Relaxed structures from a DFT study of interstitial H in amorphous In-Zn oxide (In:Zn = 1:5)

They can include metastable forms and reference structures, such as a clean host or a free molecule. Learned potentials proposed many of the starting structures, and made any amorphous part.

A periodic cell (HIn12O78Zn60, charge +1), relaxed in r2SCAN:
151
Lattice="12.2896 0 0 0 12.2896 0 0 0 12.2896" pbc="T T T"
Zn 5.703 0.285 0.002
Zn 9.639 5.18 0.003
O 3.829 0.621 0.161
Zn 6.948 3.32 0.298
O 0.95 8.026 0.418
O 7.167 1.373 0.529
Zn 11.349 8.775 0.584
O 10.22 0.459 0.724
O 0.5 1.639 0.726
O 10.623 6.943 0.692
O 9.196 9.557 0.668
Zn 2.65 5.201 0.902
O 6.6 7.218 0.945
Zn 4.695 7.811 1.24
O 6.548 11.094 1.159
O 3.246 3.375 1.311
Zn 2.802 11.78 1.302
Zn 7.837 8.616 1.501
O 0.855 5.445 1.683
O 11.731 10.447 1.694
Zn 9.858 11.044 1.698
Zn 11.147 1.702 1.877
Zn 1.555 2.681 1.916
O 8.869 5.352 1.976
Zn 7.662 0.305 2.103
O 6.536 4.053 2.071
O 3.447 6.578 2.062
Zn 1.509 7.308 2.095
Zn 7.024 5.954 2.383
Zn 4.819 3.347 2.521
Zn 10.277 6.684 2.549
O 4.745 9.103 2.727
Zn 6.178 10.415 2.918
O 10.631 3.093 3.018
O 2.69 11.284 3.089
In 8.624 3.626 3.163
O 7.452 8.928 3.347
O 9.039 11.589 3.336
O 12.071 0.601 3.373
O 7.871 1.713 3.439
Zn 0.286 4.92 3.47
O 1.312 8.59 3.515
Zn 3.051 9.374 3.487
Zn 12.03 9.748 3.481
H 11.349 0.007 3.618
O 4.513 1.758 3.6
O 1.19 3.038 3.746
O 10.493 8.517 3.669
Zn 3.481 6.034 3.978
O 10.956 5.797 4.11
Zn 9.067 9.78 4.087
Zn 4.085 12.21 4.146
O 4.349 4.364 4.236
Zn 5.576 8.065 4.16
Zn 1.265 12.04 4.311
O 6.716 6.432 4.376
O 5.904 11.668 4.352
Zn 6.317 1.411 4.599
Zn 11.709 2.565 4.608
Zn 9.145 0.728 4.72
O 1.654 5.728 4.7
In 3.008 2.724 4.837
O 3.669 7.793 4.969
Zn 10.999 7.473 5.236
Zn 1.729 7.66 5.209
O 0.011 10.794 5.247
O 2.676 0.615 5.339
O 8.238 3.987 5.338
In 6.106 4.65 5.433
O 10.615 1.459 5.723
Zn 9.888 5.012 5.651
In 7.724 7.787 5.934
O 5.988 9.023 5.893
O 8.653 9.735 5.975
O 7.751 0.604 6.075
O 5.875 2.632 6.104
O 11.564 4.053 6.144
In 6.724 11.034 6.275
Zn 11.643 0.04 6.447
O 9.518 6.814 6.397
O 0.232 7.574 6.408
O 2.248 3.46 6.622
In 0.919 5.245 6.614
Zn 4.233 8.728 6.695
Zn 0.529 9.538 6.664
O 2.565 9.807 6.747
O 5.113 5.617 6.971
Zn 2.73 11.801 7.012
In 7.797 2.405 7.217
O 4.835 11.865 7.157
Zn 5.001 1.459 7.457
O 1.018 0.554 7.595
Zn 3.667 4.574 7.603
Zn 10.931 3.115 7.699
Zn 9.424 10.199 7.696
O 7.395 7.343 8.024
O 10.656 11.626 7.976
O 2.179 5.719 8.158
O 7.505 10.65 8.258
In 1.943 2.288 8.418
O 4.049 2.822 8.537
Zn 6.259 5.822 8.494
O 9.442 2.285 8.569
O 7.156 4.087 8.617
O 10.125 4.919 8.555
O 4.813 9.082 8.615
O 0.417 9.811 8.581
O 6.573 1.422 8.726
In 9.332 6.813 8.683
Zn 2.364 9.569 8.743
Zn 6.766 8.965 8.886
O 0.161 3.282 9.028
Zn 4.746 11.062 8.971
Zn 0.202 11.676 8.989
O 9.838 8.798 9.111
O 2.84 11.472 9.163
Zn 10.061 0.616 9.29
Zn 7.201 12.119 9.525
Zn 5.816 2.969 9.578
Zn 11.648 5.009 9.726
Zn 8.751 4.012 9.791
Zn 11.788 8.632 9.778
Zn 1.82 6.45 9.883
O 2.474 8.261 10.1
O 12.186 6.787 10.218
Zn 4.395 8.032 10.234
O 5.557 6.459 10.261
O 11.805 0.587 10.429
O 2.191 1.97 10.571
O 5.673 11.506 10.618
O 8.837 12.045 10.576
O 8.694 6.019 10.668
Zn 2.737 0.046 10.837
O 7.275 8.941 10.823
In 9.178 9.934 10.884
Zn 4.467 5.103 10.981
In 0.188 2.532 11.097
O 11.292 9.956 11.208
O 2.647 5.301 11.27
Zn 7.199 6.986 11.339
O 5.311 3.416 11.386
O 8.695 3.317 11.635
O 11.508 4.348 11.597
Zn 8.894 1.331 11.849
Zn 2.234 9.149 11.845
Zn 3.58 2.519 11.869
Zn 5.948 9.989 11.868
O 4.3 8.943 12.015
O 1.784 11.081 12.086
In 12.046 11.719 12.238
Zn 0.009 6.173 12.252

A periodic cell (HIn12O78Zn60, charge +1), relaxed in HSE06:
151
Lattice="12.2896 0 0 0 12.2896 0 0 0 12.2896" pbc="T T T"
Zn 5.697 0.27 0.008
Zn 9.639 5.179 0.009
O 3.825 0.62 0.165
Zn 6.944 3.3 0.294
O 0.955 8.024 0.419
O 7.169 1.356 0.524
Zn 11.353 8.768 0.579
O 10.233 0.447 0.711
O 0.507 1.67 0.723
O 10.63 6.932 0.702
O 9.189 9.559 0.658
Zn 2.671 5.217 0.9
O 6.607 7.219 0.95
Zn 4.707 7.82 1.25
O 6.533 11.082 1.164
O 3.251 3.389 1.314
Zn 2.782 11.778 1.294
Zn 7.828 8.633 1.504
O 0.874 5.434 1.683
O 11.737 10.441 1.683
Zn 9.872 11.036 1.695
Zn 11.162 1.684 1.874
Zn 1.534 2.749 1.905
O 8.865 5.345 1.991
Zn 7.652 0.302 2.105
O 6.535 4.049 2.065
O 3.461 6.581 2.074
Zn 1.529 7.306 2.084
Zn 7.024 5.948 2.387
Zn 4.815 3.36 2.538
Zn 10.27 6.678 2.558
O 4.747 9.098 2.739
Zn 6.17 10.413 2.929
O 10.605 3.07 3.008
O 2.709 11.286 3.086
In 8.617 3.617 3.158
O 7.448 8.93 3.348
O 9.025 11.582 3.317
O 12.093 0.592 3.354
O 7.858 1.715 3.434
Zn 0.307 4.943 3.478
O 1.323 8.585 3.506
Zn 3.058 9.377 3.503
Zn 12.037 9.735 3.474
H 11.371 0.021 3.637
O 4.509 1.78 3.627
O 1.185 3.056 3.748
O 10.491 8.523 3.671
Zn 3.495 6.037 3.992
O 10.971 5.802 4.111
Zn 9.057 9.78 4.091
Zn 4.083 12.232 4.146
Zn 5.583 8.074 4.176
O 4.354 4.363 4.26
Zn 1.279 12.034 4.3
O 6.712 6.438 4.392
O 5.9 11.672 4.358
Zn 6.322 1.415 4.609
Zn 11.692 2.575 4.594
Zn 9.129 0.724 4.707
O 1.668 5.727 4.715
In 2.989 2.728 4.832
O 3.673 7.799 4.979
Zn 10.989 7.474 5.24
Zn 1.73 7.656 5.198
O 0.028 10.794 5.238
O 2.672 0.627 5.341
O 8.232 4.009 5.296
In 6.117 4.648 5.436
Zn 9.88 5.021 5.631
O 10.625 1.427 5.678
In 7.723 7.79 5.944
O 5.998 9.03 5.905
O 8.65 9.724 5.977
O 7.75 0.597 6.081
O 5.91 2.638 6.119
O 11.555 4.064 6.152
In 6.719 11.038 6.275
Zn 11.649 0.035 6.44
O 9.507 6.814 6.399
O 0.234 7.584 6.393
O 2.239 3.45 6.615
In 0.918 5.234 6.604
Zn 4.237 8.743 6.699
Zn 0.536 9.538 6.666
O 2.566 9.811 6.753
O 5.125 5.587 6.977
Zn 2.729 11.803 7.011
In 7.787 2.377 7.243
O 4.835 11.866 7.153
Zn 5.007 1.46 7.448
O 1.025 0.567 7.599
Zn 3.656 4.568 7.587
Zn 10.931 3.153 7.726
Zn 9.417 10.199 7.697
O 7.401 7.337 8.023
O 10.661 11.621 7.965
O 2.154 5.692 8.151
O 7.497 10.65 8.245
In 1.934 2.297 8.419
O 9.444 2.278 8.547
O 4.032 2.809 8.521
Zn 6.269 5.814 8.493
O 7.15 4.07 8.627
O 10.121 4.933 8.579
O 4.819 9.085 8.621
O 0.412 9.813 8.581
O 6.567 1.407 8.732
In 9.323 6.813 8.689
Zn 2.356 9.587 8.747
Zn 6.769 8.964 8.88
O 0.163 3.28 9.041
Zn 4.738 11.062 8.967
Zn 0.203 11.682 8.976
O 9.827 8.789 9.116
O 2.84 11.481 9.171
Zn 10.068 0.61 9.277
Zn 7.199 12.104 9.531
Zn 5.795 2.954 9.565
Zn 8.737 4.022 9.801
Zn 11.642 5.01 9.751
Zn 11.781 8.629 9.771
Zn 1.827 6.455 9.873
O 2.477 8.267 10.088
O 12.196 6.786 10.219
Zn 4.391 8.032 10.233
O 5.56 6.462 10.254
O 11.809 0.585 10.433
O 2.187 1.982 10.569
O 5.67 11.505 10.616
O 8.846 12.036 10.561
O 8.69 6.024 10.671
Zn 2.724 0.058 10.842
O 7.281 8.951 10.818
In 9.178 9.933 10.888
Zn 4.492 5.099 10.986
In 0.189 2.523 11.097
O 11.28 9.948 11.206
O 2.679 5.338 11.275
Zn 7.194 6.999 11.335
O 5.306 3.404 11.378
O 8.694 3.31 11.637
O 11.516 4.332 11.603
Zn 2.232 9.143 11.835
Zn 8.893 1.317 11.853
Zn 3.575 2.514 11.883
Zn 5.938 9.988 11.856
O 4.297 8.934 12.017
O 1.768 11.085 12.082
In 12.032 11.701 12.222
Zn 0.011 6.169 12.259

A periodic cell (HIn12O78Zn60, charge -1), relaxed in r2SCAN:
151
Lattice="12.2896 0 0 0 12.2896 0 0 0 12.2896" pbc="T T T"
Zn 9.579 5.11 0.022
Zn 5.778 0.079 0.083
O 3.887 0.445 0.178
Zn 6.86 3.279 0.308
O 0.828 8.018 0.363
Zn 11.264 8.796 0.545
O 0.443 1.55 0.579
O 10.524 6.949 0.626
O 7.139 1.285 0.66
O 9.201 9.561 0.675
O 10.058 0.501 0.84
Zn 2.45 5.018 0.908
O 6.51 10.726 0.948
O 6.557 7.212 0.95
Zn 4.626 7.67 1.226
Zn 2.783 11.62 1.276
O 3.036 3.19 1.356
Zn 7.616 8.8 1.351
O 0.693 5.491 1.655
O 11.714 10.487 1.663
Zn 9.839 11.024 1.751
Zn 11.209 1.591 1.925
O 6.218 4.176 1.85
O 8.862 5.225 1.976
O 3.329 6.469 2.005
Zn 1.435 7.281 2.037
Zn 1.546 2.176 2.149
Zn 8.058 0.719 2.207
Zn 7.027 5.843 2.302
Zn 4.657 3.399 2.498
Zn 10.217 6.721 2.478
O 4.777 9.027 2.67
Zn 6.14 10.494 2.806
O 11.011 3.135 3.008
O 0.361 0.826 3.114
O 2.825 11.211 3.09
O 7.425 9.003 3.273
Zn 0.159 4.793 3.393
O 1.312 8.628 3.414
Zn 12.009 9.753 3.437
O 8.985 11.656 3.365
Zn 3.111 9.291 3.493
O 8.142 2.073 3.593
In 9.228 3.968 3.639
O 10.487 8.49 3.631
O 4.606 1.802 3.656
O 1.414 3.164 3.867
Zn 3.377 5.996 3.93
O 10.713 5.656 4.047
Zn 9.032 9.739 4.037
Zn 5.707 8.051 4.07
Zn 4.144 12.25 4.107
Zn 1.32 11.958 4.243
O 4.368 4.41 4.28
O 5.99 11.726 4.261
O 6.832 6.403 4.351
Zn 6.454 1.501 4.536
Zn 12.076 2.296 4.513
O 1.508 5.79 4.596
Zn 9.241 0.759 4.769
O 3.632 7.765 4.91
In 3.139 2.728 4.977
Zn 1.658 7.689 5.12
Zn 10.878 7.305 5.173
O 0.036 10.778 5.187
O 2.709 0.563 5.362
In 6.143 4.675 5.433
O 10.791 1.453 5.626
O 8.32 4.051 5.663
O 5.999 8.95 5.859
O 8.648 9.699 5.94
In 7.709 7.706 6.026
O 7.782 0.625 6.057
O 5.878 2.644 6.116
In 6.8 10.972 6.162
O 11.595 4.033 6.311
O 0.134 7.625 6.283
Zn 11.633 12.198 6.366
Zn 9.88 4.931 6.547
In 0.917 5.269 6.547
O 9.535 6.872 6.526
Zn 4.227 8.601 6.644
Zn 0.501 9.509 6.626
O 2.424 3.652 6.692
O 2.559 9.771 6.693
O 5.253 5.827 6.906
Zn 2.905 11.741 6.939
O 4.971 11.664 7.064
In 7.858 2.44 7.231
Zn 5.096 1.308 7.328
O 0.631 1.02 7.631
Zn 11.442 2.506 7.571
Zn 3.674 5.02 7.573
Zn 9.387 10.184 7.682
H 3.531 1.365 7.784
O 10.57 11.648 7.898
O 2.12 6.113 7.986
O 7.401 7.328 8.121
O 7.474 10.617 8.227
O 9.613 2.308 8.451
In 2.206 2.485 8.503
O 0.366 9.94 8.521
O 7.173 4.052 8.624
O 9.993 5.018 8.557
Zn 6.271 5.779 8.557
O 4.738 8.959 8.595
O 6.518 1.43 8.678
Zn 2.301 9.54 8.664
In 9.306 6.914 8.931
Zn 6.694 8.954 8.881
Zn 4.704 10.944 8.882
Zn 0.2 11.837 8.89
O 3.987 3.749 9.02
O 2.779 11.468 9.018
O 0.343 3.413 9.077
O 9.803 8.898 9.163
Zn 10.009 0.612 9.271
Zn 5.76 2.988 9.541
Zn 7.106 12.089 9.468
Zn 11.596 4.973 9.621
Zn 8.767 3.972 9.78
Zn 1.652 6.443 9.83
Zn 11.778 8.752 9.76
O 2.331 8.264 10.037
O 11.994 6.835 10.095
Zn 4.226 7.832 10.173
O 5.404 6.307 10.274
O 11.723 0.62 10.402
O 5.573 11.45 10.54
O 8.743 12.075 10.546
O 2.266 1.879 10.581
Zn 4.144 4.814 10.698
O 8.584 5.971 10.747
O 7.238 8.869 10.793
Zn 2.798 12.253 10.78
In 9.098 9.98 10.919
In 0.236 2.559 11.057
O 11.243 10.031 11.201
O 2.414 5.347 11.284
O 5.261 3.262 11.404
Zn 7.014 6.883 11.353
O 11.403 4.349 11.512
O 8.592 3.241 11.586
Zn 5.736 9.823 11.688
Zn 8.827 1.322 11.827
Zn 2.148 9.09 11.809
Zn 3.627 2.353 11.98
O 4.157 8.76 11.965
O 1.773 11.04 12.019
Zn 12.198 6.165 12.184
In 12.042 11.774 12.218

A periodic cell (HIn12O78Zn60, charge -1), relaxed in HSE06:
151
Lattice="12.2896 0 0 0 12.2896 0 0 0 12.2896" pbc="T T T"
Zn 9.575 5.107 0.029
Zn 5.782 0.069 0.1
O 3.889 0.444 0.188
Zn 6.836 3.268 0.301
O 0.822 8.025 0.361
Zn 11.257 8.792 0.537
O 0.425 1.525 0.562
O 10.525 6.94 0.638
O 7.126 1.29 0.658
O 9.198 9.567 0.661
O 9.971 0.549 0.905
Zn 2.461 5.029 0.9
O 6.565 7.216 0.952
O 6.488 10.706 0.953
Zn 4.636 7.683 1.231
Zn 7.604 8.822 1.349
Zn 2.8 11.6 1.276
O 3.033 3.195 1.351
O 0.704 5.492 1.652
O 11.712 10.505 1.65
Zn 9.839 11.024 1.741
O 6.198 4.185 1.833
Zn 11.225 1.589 1.92
O 8.862 5.218 2.003
O 3.338 6.474 2.008
Zn 1.449 7.282 2.021
Zn 1.547 2.188 2.139
Zn 8.163 0.788 2.175
Zn 7.027 5.834 2.294
Zn 4.652 3.406 2.509
Zn 10.207 6.722 2.491
O 4.783 9.022 2.684
Zn 6.15 10.492 2.822
O 11.014 3.135 3.007
O 0.39 0.829 3.097
O 2.847 11.21 3.095
O 7.433 9.002 3.273
Zn 0.164 4.794 3.386
O 1.321 8.628 3.399
Zn 12.016 9.744 3.428
O 9.008 11.646 3.371
Zn 3.122 9.291 3.516
O 8.157 2.088 3.6
O 10.488 8.496 3.63
O 4.604 1.815 3.67
In 9.25 3.972 3.657
O 1.417 3.161 3.868
Zn 3.385 6.001 3.933
Zn 9.03 9.745 4.048
O 10.722 5.653 4.051
Zn 5.723 8.058 4.079
Zn 4.149 12.265 4.118
Zn 1.34 11.962 4.236
O 4.371 4.412 4.294
O 5.99 11.727 4.273
O 6.83 6.402 4.372
Zn 6.469 1.498 4.53
Zn 12.078 2.276 4.489
O 1.517 5.776 4.603
Zn 9.235 0.752 4.774
O 3.625 7.771 4.918
In 3.133 2.733 4.97
Zn 1.648 7.673 5.097
Zn 10.873 7.306 5.176
O 0.053 10.789 5.177
O 2.714 0.579 5.369
In 6.145 4.672 5.438
O 10.803 1.442 5.613
O 8.323 4.053 5.662
O 6.006 8.955 5.865
O 8.635 9.692 5.947
In 7.707 7.709 6.032
O 7.783 0.624 6.066
O 5.899 2.647 6.11
In 6.799 10.977 6.164
O 11.589 4.05 6.334
O 0.137 7.643 6.263
Zn 11.635 12.195 6.366
In 0.926 5.243 6.533
O 9.524 6.879 6.524
Zn 9.87 4.941 6.564
Zn 4.227 8.633 6.638
Zn 0.515 9.514 6.618
O 2.418 3.625 6.689
O 2.563 9.788 6.7
O 5.251 5.794 6.91
Zn 2.907 11.757 6.95
O 4.975 11.667 7.061
In 7.854 2.439 7.231
Zn 5.107 1.309 7.314
O 0.627 1.011 7.643
Zn 11.442 2.505 7.563
Zn 3.664 5.001 7.568
Zn 9.376 10.178 7.687
H 3.528 1.366 7.804
O 10.569 11.635 7.892
O 2.101 6.08 7.976
O 7.403 7.325 8.117
O 7.467 10.62 8.222
O 9.607 2.299 8.433
In 2.197 2.481 8.51
O 0.361 9.935 8.518
O 7.168 4.045 8.621
O 9.981 5.033 8.572
Zn 6.271 5.776 8.551
O 4.744 8.967 8.599
O 6.519 1.431 8.674
Zn 2.294 9.559 8.669
In 9.288 6.915 8.943
Zn 6.697 8.954 8.875
Zn 4.701 10.946 8.878
Zn 0.182 11.83 8.893
O 3.974 3.736 9.016
O 2.786 11.471 9.031
O 0.34 3.397 9.09
O 9.791 8.887 9.175
Zn 10.003 0.604 9.253
Zn 5.749 2.983 9.531
Zn 7.1 12.088 9.466
Zn 11.582 4.96 9.635
Zn 8.747 3.986 9.783
Zn 1.651 6.445 9.818
Zn 11.77 8.742 9.753
O 2.335 8.263 10.021
O 12 6.822 10.098
Zn 4.228 7.839 10.167
O 5.405 6.31 10.264
O 11.707 0.601 10.419
O 5.572 11.457 10.538
O 8.743 12.072 10.538
O 2.251 1.877 10.583
Zn 4.149 4.815 10.683
O 8.579 5.982 10.752
O 7.243 8.88 10.788
Zn 2.804 12.258 10.79
In 9.098 9.983 10.918
In 0.222 2.537 11.049
O 11.236 10.031 11.198
O 2.433 5.369 11.281
O 5.245 3.258 11.392
Zn 7.004 6.895 11.351
O 11.407 4.325 11.519
O 8.582 3.251 11.583
Zn 5.732 9.829 11.674
Zn 8.797 1.327 11.81
Zn 2.151 9.073 11.796
Zn 3.62 2.347 11.982
O 4.159 8.755 11.961
O 1.783 11.03 12.022
Zn 12.193 6.159 12.19
In 12.067 11.749 12.211

A periodic cell (HIn12O78Zn60, charge -1), relaxed in r2SCAN:
151
Lattice="12.2896 0 0 0 12.2896 0 0 0 12.2896" pbc="T T T"
Zn 9.569 5.109 0.022
Zn 5.802 0.084 0.096
O 3.905 0.457 0.202
Zn 6.852 3.279 0.32
O 0.819 8.011 0.341
Zn 11.263 8.79 0.548
O 0.431 1.529 0.605
O 10.521 6.934 0.609
O 7.149 1.294 0.697
O 9.212 9.559 0.683
O 10.025 0.517 0.886
Zn 2.444 5.012 0.925
O 6.523 10.719 0.949
O 6.563 7.219 0.954
Zn 4.63 7.679 1.225
Zn 2.822 11.624 1.313
O 3.029 3.186 1.368
Zn 7.611 8.815 1.355
O 0.683 5.496 1.654
O 11.71 10.484 1.671
Zn 9.834 11.018 1.77
O 6.225 4.183 1.865
Zn 11.209 1.58 1.962
O 8.861 5.235 1.976
O 3.326 6.479 2
Zn 1.43 7.29 2.021
Zn 8.131 0.751 2.227
Zn 1.54 2.171 2.164
Zn 7.026 5.855 2.309
Zn 4.661 3.396 2.494
Zn 10.211 6.741 2.468
O 4.788 9.036 2.667
Zn 6.148 10.511 2.81
O 11.014 3.131 3.045
O 2.859 11.225 3.125
O 0.352 0.826 3.162
O 7.442 9.025 3.281
Zn 0.155 4.8 3.394
O 1.316 8.643 3.39
O 9.057 11.687 3.415
Zn 3.121 9.305 3.498
Zn 12.018 9.778 3.453
O 4.64 1.808 3.647
O 8.194 2.081 3.632
In 9.231 3.99 3.642
O 10.492 8.508 3.624
O 1.419 3.178 3.865
Zn 3.387 6.022 3.927
O 10.704 5.68 4.038
Zn 5.716 8.072 4.071
Zn 9.045 9.766 4.056
Zn 4.183 12.255 4.174
O 4.364 4.426 4.273
O 6.034 11.742 4.264
Zn 1.358 11.968 4.272
O 6.83 6.421 4.36
Zn 6.48 1.515 4.523
Zn 12.095 2.305 4.538
O 1.516 5.799 4.583
Zn 9.299 0.785 4.839
O 3.624 7.801 4.914
In 3.153 2.737 4.966
Zn 1.651 7.702 5.092
Zn 10.884 7.332 5.161
O 0.054 10.782 5.196
O 2.749 0.607 5.357
In 6.131 4.686 5.43
O 8.301 4.072 5.671
O 10.862 1.49 5.754
O 6.001 8.975 5.856
In 7.705 7.735 6.032
O 8.656 9.721 5.957
O 7.809 0.648 6.08
O 5.858 2.642 6.11
In 6.809 10.997 6.18
O 11.562 4.107 6.264
O 0.145 7.619 6.272
Zn 11.748 12.211 6.431
Zn 9.841 4.999 6.514
In 0.92 5.288 6.53
O 9.542 6.923 6.529
Zn 4.213 8.72 6.627
Zn 0.521 9.503 6.636
O 2.395 3.627 6.693
O 2.546 9.837 6.722
O 5.229 5.8 6.914
O 4.95 11.648 7.041
Zn 2.688 11.868 7.062
In 7.799 2.46 7.247
Zn 5.08 1.274 7.298
Zn 11.22 2.656 7.524
O 0.967 0.664 7.617
Zn 3.654 4.995 7.582
Zn 9.412 10.2 7.693
H 3.57 1.351 7.892
O 10.611 11.658 7.923
O 2.093 6.069 8.014
O 7.399 7.325 8.122
O 7.497 10.629 8.242
O 9.535 2.3 8.493
In 2.183 2.448 8.498
O 9.978 5.003 8.538
O 0.367 9.863 8.543
O 7.136 4.056 8.642
Zn 6.248 5.791 8.558
O 4.755 8.964 8.597
O 6.486 1.426 8.68
Zn 2.319 9.52 8.683
In 9.308 6.911 8.932
Zn 6.705 8.963 8.883
Zn 4.721 10.962 8.867
O 0.238 3.262 8.99
O 3.946 3.74 9.042
Zn 0.199 11.74 8.977
O 2.828 11.393 9.139
O 9.803 8.895 9.173
Zn 10.016 0.609 9.285
Zn 5.713 2.972 9.54
Zn 7.114 12.104 9.477
Zn 11.594 4.916 9.594
Zn 8.726 3.987 9.793
Zn 11.772 8.703 9.785
Zn 1.647 6.425 9.854
O 11.976 6.781 10.09
O 2.338 8.232 10.051
Zn 4.239 7.844 10.169
O 5.399 6.304 10.287
O 11.725 0.588 10.422
O 2.244 1.879 10.597
O 5.595 11.462 10.551
O 8.748 12.085 10.564
Zn 4.134 4.819 10.708
O 8.58 5.966 10.741
O 7.246 8.868 10.798
Zn 2.824 12.246 10.832
In 9.102 9.984 10.926
In 0.226 2.522 11.063
O 11.251 10.027 11.202
O 2.389 5.308 11.296
O 5.254 3.264 11.415
Zn 7.013 6.888 11.356
O 11.423 4.314 11.485
O 8.593 3.256 11.606
Zn 5.738 9.834 11.68
Zn 8.821 1.332 11.841
Zn 2.156 9.092 11.81
Zn 3.617 2.36 11.988
O 4.164 8.766 11.966
O 1.787 11.033 12.077
Zn 12.197 6.144 12.173
In 12.06 11.756 12.25

A periodic cell (HIn12O78Zn60, charge -1), relaxed in HSE06:
151
Lattice="12.2896 0 0 0 12.2896 0 0 0 12.2896" pbc="T T T"
Zn 9.562 5.107 0.032
Zn 5.802 0.078 0.107
O 3.905 0.457 0.209
Zn 6.83 3.27 0.312
O 0.814 8.017 0.341
Zn 11.256 8.787 0.543
O 0.421 1.506 0.585
O 10.521 6.924 0.622
O 7.137 1.298 0.696
O 9.207 9.57 0.672
O 9.965 0.555 0.928
Zn 2.455 5.022 0.917
O 6.571 7.224 0.958
O 6.499 10.707 0.957
Zn 4.641 7.689 1.231
Zn 2.836 11.605 1.309
O 3.029 3.192 1.365
Zn 7.603 8.836 1.356
O 0.693 5.495 1.651
O 11.71 10.501 1.659
O 6.203 4.194 1.845
Zn 9.839 11.027 1.759
Zn 11.226 1.578 1.949
O 8.859 5.226 2.004
O 3.335 6.483 2.004
Zn 1.443 7.289 2.006
Zn 8.192 0.803 2.21
Zn 1.542 2.183 2.152
Zn 7.025 5.846 2.303
Zn 4.657 3.402 2.508
Zn 10.202 6.739 2.481
O 4.794 9.029 2.682
Zn 6.153 10.505 2.827
O 11.013 3.126 3.042
O 0.381 0.829 3.142
O 2.881 11.222 3.126
O 7.449 9.024 3.284
Zn 0.162 4.8 3.388
O 1.326 8.641 3.378
Zn 12.024 9.766 3.443
O 9.076 11.68 3.418
Zn 3.13 9.304 3.518
O 8.201 2.095 3.64
O 10.491 8.513 3.623
O 4.636 1.821 3.666
In 9.251 3.992 3.66
O 1.42 3.176 3.865
Zn 3.394 6.024 3.931
O 10.714 5.674 4.04
Zn 5.729 8.076 4.083
Zn 9.043 9.773 4.065
Zn 4.185 12.269 4.181
O 4.368 4.426 4.291
O 6.034 11.745 4.275
Zn 1.377 11.969 4.261
O 6.828 6.42 4.383
Zn 6.49 1.514 4.527
Zn 12.097 2.283 4.511
O 1.525 5.785 4.592
Zn 9.292 0.781 4.841
O 3.621 7.804 4.922
In 3.144 2.742 4.961
Zn 1.647 7.686 5.072
Zn 10.879 7.329 5.163
O 0.071 10.789 5.185
O 2.751 0.622 5.361
In 6.133 4.685 5.439
O 10.875 1.482 5.742
O 8.303 4.075 5.669
O 6.008 8.98 5.864
In 7.703 7.741 6.039
O 8.644 9.718 5.962
O 7.81 0.647 6.089
O 5.88 2.648 6.111
In 6.809 11.002 6.183
O 11.552 4.129 6.289
O 0.15 7.632 6.252
Zn 11.749 12.205 6.428
Zn 9.827 5.01 6.534
In 0.923 5.269 6.519
O 9.53 6.931 6.525
Zn 4.215 8.74 6.626
Zn 0.533 9.504 6.629
O 2.388 3.605 6.69
O 2.55 9.847 6.73
O 5.227 5.773 6.92
O 4.96 11.653 7.04
Zn 2.683 11.88 7.067
Zn 5.089 1.275 7.288
In 7.797 2.458 7.251
Zn 11.224 2.654 7.515
O 0.961 0.661 7.622
Zn 3.643 4.979 7.577
Zn 9.403 10.195 7.698
H 3.566 1.351 7.904
O 10.611 11.648 7.916
O 2.073 6.04 8.005
O 7.401 7.324 8.118
O 7.492 10.632 8.237
O 9.535 2.293 8.473
In 2.178 2.446 8.501
O 0.359 9.856 8.539
O 7.133 4.05 8.64
O 9.965 5.021 8.556
Zn 6.25 5.789 8.554
O 4.761 8.973 8.602
O 6.488 1.427 8.676
Zn 2.31 9.538 8.688
In 9.288 6.913 8.947
Zn 6.71 8.965 8.879
Zn 4.713 10.965 8.863
O 0.239 3.248 8.996
O 3.936 3.728 9.035
Zn 0.188 11.734 8.968
O 2.829 11.4 9.148
O 9.791 8.884 9.185
Zn 10.013 0.602 9.271
Zn 5.705 2.969 9.53
Zn 7.109 12.102 9.475
Zn 11.58 4.904 9.606
Zn 8.709 4 9.798
Zn 1.648 6.429 9.843
Zn 11.764 8.693 9.778
O 2.343 8.232 10.037
O 11.984 6.769 10.096
Zn 4.242 7.851 10.165
O 5.4 6.308 10.278
O 11.717 0.571 10.431
O 5.594 11.467 10.548
O 2.232 1.881 10.596
O 8.75 12.082 10.556
Zn 4.141 4.819 10.693
O 8.574 5.977 10.749
O 7.252 8.88 10.795
Zn 2.825 12.253 10.838
In 9.103 9.989 10.927
In 0.216 2.501 11.052
O 11.244 10.025 11.2
O 2.411 5.33 11.294
O 5.24 3.259 11.401
Zn 7.003 6.9 11.355
O 11.43 4.288 11.488
O 8.584 3.264 11.605
Zn 5.737 9.84 11.671
Zn 8.796 1.335 11.834
Zn 2.16 9.075 11.8
Zn 3.611 2.356 11.989
O 4.168 8.763 11.964
O 1.797 11.023 12.077
Zn 12.191 6.138 12.178
In 12.084 11.733 12.237
